Relaxed structures: amorphous Hf59Al41 oxynitride with 17% N

A learned potential made each cell by melting and quenching, and DFT then relaxed it at 0 K.

A cell of the glass, with its volume free (Al15Hf23N11O52), relaxed in r2SCAN+rVV10:
101
Lattice="10.6567 0 0 0 10.6567 0 0 0 10.6567" pbc="T T T"
Hf 7.903 7.04 0.157
Hf 2.275 0.397 0.554
Hf 5.432 1.724 0.552
Al 10.465 4.413 0.592
Hf 2.638 5.637 0.796
O 3.841 7.561 0.751
N 8.723 8.784 1.017
O 8.502 1.261 1.202
O 9.776 6.274 1.283
Hf 0.03 8.21 1.411
O 1.833 9.354 1.423
O 3.687 1.625 1.531
O 6.409 3.067 1.529
O 6.096 0.198 1.708
O 1.347 4.184 1.711
O 3.959 4.452 1.746
O 9.292 3.874 1.934
O 1.232 1.476 1.983
N 7.03 6.195 2.001
N 1.72 6.921 2.133
Al 3.156 8.07 2.264
Hf 8.133 10.189 2.263
Al 7.981 2.727 2.362
Hf 2.588 3.008 2.672
Hf 5.53 5.06 2.936
Hf 8.703 5.676 2.94
O 10.157 10.033 2.929
O 3.864 9.45 3.166
Al 5.35 10.364 3.186
O 4.399 6.857 3.313
Hf 10.607 1.433 3.503
O 10.057 7.451 3.539
O 8.603 1.527 3.581
O 7.354 3.978 3.633
O 6.742 9.359 3.675
Al 1.09 6.804 3.759
O 4.076 3.466 4.067
O 1.142 2.946 4.228
O 2.74 0.805 4.576
O 5.482 0.761 4.586
Al 2.877 9.728 4.663
N 1.718 8.305 4.766
Hf 10.371 9.14 4.855
O 1.137 5.567 4.976
O 8.493 5.849 4.986
O 5.655 5.425 5.058
O 0.236 0.447 5.229
Hf 4.931 7.385 5.206
Hf 4.06 1.977 5.442
Hf 7.632 4.012 5.664
Hf 6.795 10.037 5.69
O 9.46 3.126 5.764
N 8.721 9.784 5.771
O 4.129 9.272 5.862
Hf 0.892 3.773 6.15
O 7.434 1.387 6.348
Al 4.528 4.663 6.314
O 3.558 6.448 6.345
N 6.573 7.979 6.303
O 5.765 3.23 6.37
Hf 9.424 1.098 6.548
Hf 1.445 6.946 6.497
Hf 8.415 7.147 6.634
N 2.981 3.607 6.74
N 10.376 8.03 6.847
O 7.919 5.228 7.266
N 4.206 1.234 7.444
O 0.354 5.321 7.394
O 0.501 2.202 7.456
O 1.835 9.694 7.729
O 6.161 10.166 7.737
O 5.133 5.354 7.816
Hf 6.202 1.631 7.926
Hf 3.782 9.905 7.852
Al 3.41 2.658 8.31
Al 3.774 6.519 8.296
Al 6.43 8.429 8.344
N 9.366 0.253 8.409
O 2.017 6.887 8.419
N 4.576 8.128 8.528
Hf 0.059 9.31 8.546
O 7.901 2.905 8.631
O 8.046 7.642 8.596
Al 8.136 4.638 8.88
Al 0.391 6.155 9.059
Al 0.73 1.908 9.171
O 4.975 2.971 9.353
Al 5.323 4.724 9.432
O 2.39 2.159 9.636
O 9.424 5.469 9.677
O 6.691 0.992 9.814
O 3.838 5.514 9.822
Hf 8.688 1.46 9.885
O 0.711 0.248 9.959
O 6.874 5.227 9.967
O 0.145 7.852 9.957
O 3.94 10.267 10.148
O 10.23 2.824 10.179
O 1.148 5.128 10.222
O 6.396 8.356 10.293
Al 4.671 8.588 10.319

A cell of the glass, with its volume free (Al16Hf21N10O51), relaxed in r2SCAN+rVV10:
98
Lattice="10.5744 0 0 0 10.5744 0 0 0 10.5744" pbc="T T T"
O 5.27 5.583 0.019
O 1.25 1.334 0.136
Al 3.628 6.135 0.321
O 0.915 8.654 0.408
Hf 4.397 9.455 0.409
Hf 9.534 7.935 0.724
Al 1.738 2.915 0.782
N 0.047 3.685 0.935
Hf 7.435 10.294 0.971
Al 6.521 4.724 1.222
O 3.893 7.629 1.181
O 5.44 3.217 1.268
O 9.486 10.002 1.36
Hf 0.892 10.372 1.371
O 0.319 6.419 1.549
O 2.708 5.19 1.577
O 3.002 10.452 1.58
N 5.793 9.281 2.041
O 2.515 2.575 2.279
O 8.044 4.002 2.302
O 8.486 7.726 2.348
O 7.158 0.954 2.531
Al 9.82 3.803 2.534
N 5.75 5.627 2.682
Hf 4.211 3.649 2.948
Hf 4.975 7.498 2.874
Al 2.826 0.983 3.109
Hf 1.537 6.047 3.15
O 1.207 0.073 3.314
O 4.488 1.531 3.37
O 9.75 2.258 3.476
O 2.998 7.461 3.511
Hf 7.725 2.441 3.779
O 10.552 4.814 3.765
Hf 5.826 10.572 3.798
O 5.794 3.45 4.225
O 0.515 7.63 4.177
Hf 8.976 8.193 4.214
O 3.111 4.871 4.324
O 9.335 10.174 4.447
Hf 6.586 5.325 4.644
O 2.257 1.634 4.795
O 8.333 6.323 4.784
N 6.935 8.988 4.806
Hf 0.15 1.139 4.967
O 5.192 6.862 5.01
Hf 2.244 8.561 5.027
N 4.071 9.802 4.994
Al 9.431 4.924 5.182
N 7.005 1.127 5.276
N 7.996 3.803 5.361
Al 5.372 8.524 5.679
Al 8.019 10.16 5.895
O 1.317 10.118 6.103
Hf 3.193 0.794 6.243
O 0.262 2.684 6.206
Hf 3.685 5.676 6.253
Hf 6.398 2.736 6.419
O 9.252 8.46 6.424
N 3.03 7.558 6.536
O 4.49 2.16 6.577
O 5.71 4.81 6.567
N 10.354 5.503 6.566
O 9.53 0.425 6.715
Al 0.648 4.067 7.185
Al 10.572 9.489 7.187
O 2.459 4.309 7.263
O 5.494 8.705 7.36
Hf 9.483 6.821 7.696
O 0.593 7.895 7.906
O 7.62 10.029 7.857
Al 8.544 0.931 8.145
O 2.418 1.626 8.117
O 7.312 2.214 8.141
O 4.366 6.198 8.217
O 7.413 6.846 8.196
Al 4.141 7.98 8.239
Al 3.223 3.223 8.451
Al 6.855 8.594 8.666
O 4.956 3.398 8.828
Hf 6.096 5.352 8.757
O 0.582 10.048 8.789
O 9.913 1.754 8.868
O 10.557 4.209 8.885
Al 0.969 1.127 8.979
O 3.129 9.147 9.176
Al 1.527 8.436 9.308
O 5.423 8.249 9.677
O 9.846 6.578 9.764
O 2.275 6.674 9.807
O 2.43 3.753 9.976
Hf 6.159 2.38 10.113
Hf 9.185 3.207 10.08
N 7.384 4.221 10.117
O 7.992 8.768 10.179
O 5.697 0.414 10.438
Hf 0.838 5.402 10.397
O 8.026 1.511 10.572

A cell of the glass, with its volume free (Al15Hf23N11O52), relaxed in r2SCAN+rVV10:
101
Lattice="10.6219 0 0 0 10.6219 0 0 0 10.6219" pbc="T T T"
Hf 0.434 1.17 0.131
Al 3.103 2.523 0.095
Hf 1.331 8.701 0.137
Hf 8.455 3.031 0.302
O 6.749 4.399 0.292
O 10 7.763 0.261
O 5.588 10.174 0.335
O 2.463 0.992 0.589
Al 1.949 5.256 0.617
Al 6.881 6.137 0.664
O 3.34 9.1 0.729
O 2.071 7.02 0.821
Al 3.92 7.045 0.838
O 4.624 2.836 0.934
O 1.88 3.468 0.894
O 3.778 5.246 0.9
Al 9.815 6.077 0.889
O 5.779 7.437 0.981
Hf 5.852 1.308 1.38
N 0.477 10.127 1.45
O 10.194 2.486 1.454
O 0.511 5.364 1.794
O 8.278 6.302 1.784
N 7.537 2.2 2.008
Hf 9.322 9.315 2.069
Hf 5.253 9.061 2.217
Al 4.303 4.104 2.256
Hf 2.355 0.112 2.547
O 7.263 9.665 2.588
N 4.47 0.311 2.744
O 5.764 5.134 2.732
O 4.13 7.386 2.707
Hf 0.661 3.601 2.764
O 9.986 7.681 3.037
Hf 7.167 3.709 3.261
O 2.839 4.096 3.278
O 5.23 2.753 3.475
N 9.199 4.372 3.474
Al 8.94 6.265 3.503
O 1.596 1.597 3.664
O 2.063 9.256 3.75
O 9.457 10.218 3.776
Hf 5.43 6.667 4.108
Al 5.027 1.182 4.26
O 5.525 8.742 4.338
Al 7.801 10.132 4.303
O 7.434 6.639 4.397
O 2.008 6.37 4.529
Hf 0.876 7.911 4.505
O 0.734 3.661 4.911
O 6.721 0.794 4.96
Hf 2.863 4.768 5.246
O 9.8 6.402 5.244
O 7.208 3.564 5.253
Al 1.387 2.038 5.385
Hf 9.395 4.275 5.565
N 4.824 5.409 5.604
O 4.25 0.509 5.698
O 7.788 9.183 5.798
O 9.117 2.346 6.04
Al 7.351 1.901 6.318
O 2.743 2.824 6.34
Hf 5.635 9.397 6.331
Hf 8.247 7.293 6.367
N 0.779 8.427 6.448
Al 6.208 4.45 6.564
O 0.746 1.005 6.658
O 7.903 5.258 6.892
O 6.245 7.49 6.9
N 2.54 5.617 7.175
O 3.976 8.578 7.167
N 5.895 2.691 7.269
O 10.541 4.156 7.415
Hf 4.231 1.503 7.476
Hf 4.376 6.628 7.619
Hf 1.375 9.968 7.646
O 8.119 0.923 7.659
Hf 0.889 6.842 7.745
Hf 9.706 2.212 8.007
N 9.448 7.013 8.109
N 5.682 10.49 8.143
O 5.645 5.15 8.22
Hf 1.919 3.908 8.264
O 3.062 0.089 8.544
Al 8.599 5.335 8.747
O 8.185 3.535 8.758
O 1.822 8.178 8.861
N 3.684 2.951 9.036
Al 7.272 0.295 9.097
O 0.886 2.299 9.067
Hf 5.72 3.501 9.33
Hf 4.388 9.408 9.41
O 0.41 10.177 9.364
O 1.41 5.338 9.532
O 4.296 7.344 9.542
Al 8.731 7.977 9.537
O 7.63 6.594 9.756
O 8.089 9.532 9.833
O 9.204 1.443 9.918
O 6.675 1.776 10.08
O 9.443 4.823 10.368

A cell of the glass, with its volume free (Al16Hf22N10O53), relaxed in r2SCAN+rVV10:
101
Lattice="10.4831 0 0 0 10.4831 0 0 0 10.4831" pbc="T T T"
O 8.601 9.507 0.15
O 9.818 1.851 0.211
Al 4.708 3.372 0.248
O 1.273 5.086 0.161
Hf 1.804 8.971 0.151
Al 4.678 0.112 0.431
O 6.501 3.871 0.371
Hf 6.87 8.329 0.402
Hf 9.864 5.949 0.829
O 0.25 7.8 0.929
N 5.991 6.308 1.176
O 0.855 10.436 1.301
O 1.132 2.962 1.44
N 2.977 6.575 1.388
O 5.49 9.399 1.594
O 3.598 0.791 1.754
Al 6.785 4.805 1.881
Al 10.415 1.632 1.959
N 4.186 3.652 1.977
Hf 9.539 9.133 2.012
Hf 2.253 4.537 2.059
O 2.612 8.919 2.144
O 8.473 5.318 2.211
Al 4.599 6.69 2.248
O 9.006 0.483 2.364
O 6.243 1.747 2.41
N 7.794 8.189 2.415
Al 4.539 1.937 2.644
Al 2.219 0.073 2.689
N 0.564 5.817 2.719
O 9.266 2.797 2.971
Al 6.29 9.052 3.111
Hf 1.834 7.377 3.17
O 1.031 1.216 3.406
Hf 7.749 1.44 3.588
O 6.316 4.605 3.619
O 5.446 7.568 3.647
O 3.728 5.744 3.692
O 0.379 8.855 3.662
O 1.858 3.831 3.905
Al 4.565 4.107 3.904
Hf 10.178 4.303 3.903
Hf 7.65 6.601 4.049
O 4.072 2.418 4.26
O 6.554 10.272 4.326
O 3.004 0.085 4.4
O 9.025 0.319 5.013
Hf 2.071 2.093 4.953
O 2.82 7.877 5.036
N 8.942 5.366 5.147
N 8.348 8.115 5.216
Al 0.01 9.773 5.174
O 7.612 2.482 5.356
Hf 4.583 6.579 5.486
Al 3.633 9.426 5.505
N 0.228 3.182 5.662
O 4.763 4.371 5.759
O 6.526 6.164 5.799
O 0.842 6.144 6.005
Al 9.671 7.098 5.978
O 0.849 0.619 6.115
O 5.132 8.602 6.091
Hf 6.874 4.18 6.185
Hf 7.343 9.577 6.188
Hf 9.414 1.786 6.425
O 0.279 8.522 6.378
O 2.9 2.264 6.868
Hf 10.407 4.656 7.039
Hf 1.94 7.509 7.127
N 3.535 6.213 7.183
O 2.979 9.469 7.204
O 5.72 0.256 7.324
O 8.573 3.639 7.374
O 8.66 0.073 7.474
Hf 3.624 4.152 7.622
O 9.372 6.453 7.633
O 5.907 3.126 7.868
O 7.063 8.317 7.876
Hf 1.904 0.783 8.012
O 1.569 4.345 8.149
O 0.038 1.913 8.235
Hf 4.983 9.02 8.251
Al 7.914 6.885 8.448
O 6.838 5.445 8.596
Al 6.004 1.369 8.658
O 0.724 9.952 9.13
O 7.656 1.679 9.213
O 1.99 7.394 9.183
Hf 7.758 3.647 9.276
Hf 9.318 0.379 9.393
O 2.346 2.009 9.487
N 4.057 4.759 9.628
O 5.289 7.521 9.552
O 6.022 10.025 9.737
O 3.491 9.781 9.773
Hf 0.786 3.131 9.914
O 9.485 4.445 9.857
Al 5.576 5.826 9.896
O 4.953 1.752 10.082
Al 2.703 6.033 10.107
O 8.334 6.945 10.188

A cell of the glass, with its volume free (Al15Hf22N11O50), relaxed in r2SCAN+rVV10:
98
Lattice="10.6236 0 0 0 10.6236 0 0 0 10.6236" pbc="T T T"
Hf 3.875 0.323 0.052
Hf 4.866 5.052 0.096
Al 10.238 5.245 0.098
N 6.378 6.44 0.417
O 0.607 3.781 0.47
O 2.161 9.729 0.492
Hf 6.856 1.671 0.672
O 3.668 6.572 0.664
O 6.862 3.783 0.809
O 2.552 1.742 0.972
O 7.865 10.525 1.036
O 8.811 5.722 1.141
Hf 5.367 7.882 1.219
O 10.582 1.33 1.346
O 1.154 6.712 1.601
N 10.313 9.197 1.582
O 4.929 1.399 1.662
O 4.302 4.297 1.842
Al 3.603 2.728 2.059
Al 0.416 2.948 2.118
Hf 1.352 0.012 2.155
O 7.18 8.368 2.224
Al 7.955 6.776 2.312
Al 8.507 9.587 2.403
O 7.63 1.947 2.533
Hf 2.926 5.862 2.539
O 2.01 3.837 2.726
Hf 7.8 3.92 2.75
O 3.545 10.014 2.657
O 9.714 3.799 2.828
O 4.464 7.291 2.947
Hf 0.329 7.816 3.111
O 6.805 5.743 3.222
Al 4.653 0.636 3.383
O 1.031 1.678 3.576
O 3.712 2.136 3.729
N 9.178 7.166 3.674
O 6.316 0.107 3.754
O 8.957 10.484 3.853
O 2.042 7.057 4.015
N 1.169 9.585 3.951
Al 7.783 1.278 4.296
Al 2.179 2.857 4.266
Al 5.445 6.367 4.338
O 3.953 5.366 4.431
Hf 3.12 8.797 4.429
O 7.331 3.202 4.59
O 4.203 10.571 5.043
Hf 0.035 0.407 5.08
O 9.419 1.94 5.181
O 4.996 7.954 5.224
Hf 8.595 6.626 5.541
Hf 6.164 9.663 5.514
O 2.022 3.763 5.662
Al 8.625 3.395 5.766
O 6.645 5.988 5.754
Al 2.99 5.136 5.921
O 7.214 0.684 6.049
O 7.747 8.549 5.977
N 9.513 4.902 6.16
O 1.607 0.879 6.434
O 2.651 9.066 6.447
O 10.07 10.092 6.8
Hf 3.648 0.685 6.881
O 2.033 6.32 6.931
O 4.28 5 7.085
O 9.749 7.294 7.121
N 4.906 2.151 7.259
O 7.991 2.799 7.316
O 5.224 10.038 7.411
Hf 5.884 6.182 7.605
Al 2.865 7.754 7.6
Hf 0.17 5.555 7.666
Hf 8.736 8.872 7.84
Hf 6.705 1.302 7.955
Hf 1.012 10.271 8.121
Al 4.695 3.67 8.165
O 4.522 7.58 8.212
N 0.797 3.699 8.269
O 7.087 7.605 8.422
Hf 9.445 2.968 8.651
Al 5.817 8.911 8.734
O 7.306 10.052 8.691
O 1.952 8.569 8.84
O 2.836 0.736 8.899
N 6.072 4.684 8.972
O 0.276 1.264 9.221
N 9.077 4.806 9.327
N 10.134 9.301 9.371
O 3.588 3.703 9.599
Hf 1.756 2.762 9.662
O 0.49 6.403 9.68
O 5.48 1.237 9.796
N 8.245 1.737 9.772
Al 7.539 5.13 10.265
O 5.038 9.25 10.359
Hf 9.534 0.282 10.566
Hf 0.873 8.174 10.556

A cell of the glass, with its volume free (Al15Hf23N11O52), relaxed in r2SCAN+rVV10:
101
Lattice="10.715 0 0 0 10.715 0 0 0 10.715" pbc="T T T"
Hf 1.057 8.581 0.001
N 9.611 8.558 0.22
O 7.138 10.302 0.248
O 4.825 6.179 0.341
Al 2.011 5.792 0.367
Al 6.918 8.531 0.513
O 5.165 8.873 0.71
Hf 5.639 4.218 0.777
Hf 5.168 0.249 0.985
Hf 1.077 1.067 1.116
O 6.158 2.097 1.137
O 2.55 7.376 1.091
O 2.57 4.449 1.236
Al 4.272 7.522 1.419
O 9.773 0.661 1.521
Hf 8.339 2.311 1.537
O 9.171 6.217 1.564
O 3.182 0.347 1.668
O 7.391 8.355 2.214
O 0.712 9.201 2.168
O 7.426 4.188 2.302
Hf 9.534 8.209 2.311
O 9.851 3.228 2.399
O 4.881 4.566 2.639
N 1.658 2.176 2.823
Hf 2.862 3.978 3.031
O 5.565 10.486 3.045
O 4.882 7.717 3.09
O 7.802 1.224 3.173
Hf 9.294 5.048 3.169
Al 2.971 1.026 3.346
Al 6.296 8.897 3.532
O 4.239 2.244 3.634
O 0.754 4.642 3.776
O 10.223 6.902 3.846
N 9.235 9.288 3.948
O 2.938 5.739 3.951
Hf 6.222 4.989 4.095
Hf 6.023 1.494 4.218
Hf 0.232 2.667 4.231
Al 8.798 0.28 4.305
O 7.862 6.109 4.297
Hf 0.756 9.543 4.327
Al 3.792 7.223 4.44
O 10.465 0.765 4.504
O 2.074 7.959 4.493
N 2.441 0.139 4.885
O 9.258 3.672 4.915
O 6.583 3.297 5.047
Hf 1.181 6.21 5.036
N 5.081 6.074 5.395
Hf 8.979 7.711 5.446
N 7.027 9.034 5.358
O 4.278 8.549 5.565
O 7.873 1.14 5.652
O 1.634 2.735 5.748
O 5.306 0.509 5.784
Al 3.871 10.187 5.787
Al 8.146 3.088 6.133
N 10.61 8.876 6.072
O 10.374 6.272 6.442
Al 1.967 1.089 6.545
Hf 5.841 7.661 6.565
N 2.281 5.584 6.727
Al 4.176 5.364 6.868
Hf 7.02 10.509 6.982
O 7.758 7.173 7.095
O 4.049 3.624 7.166
Al 2.141 3.75 7.161
O 0.427 0.738 7.309
O 7.375 4.209 7.413
O 3.235 10.61 7.397
O 9.076 2.456 7.598
O 5.597 9.33 7.893
Hf 10.571 9.644 7.87
O 6.253 1.476 8.124
O 2.306 2.13 8.106
N 5.221 6.33 8.129
O 0.625 3.969 8.182
Hf 0.632 6.022 8.255
O 8.631 10.139 8.305
Hf 4.288 2.126 8.58
Hf 7.319 5.886 8.608
O 0.739 8.05 8.707
Al 4.071 9.748 8.74
Hf 0.106 2.149 8.871
Hf 7.592 2.762 8.921
O 9.346 5.881 9.013
O 2.559 5.751 9.41
Al 4.033 6.717 9.445
O 3.348 8.366 9.446
O 4.337 0.416 9.82
O 4.631 3.31 10.027
N 0.555 10.538 9.993
O 7.151 4.371 10.129
N 8.948 1.981 10.188
O 7.442 7.193 10.227
Hf 9.127 10.544 10.468
O 1.019 2.508 10.614
O 0.446 6.433 10.647
Al 9.309 6.731 10.577
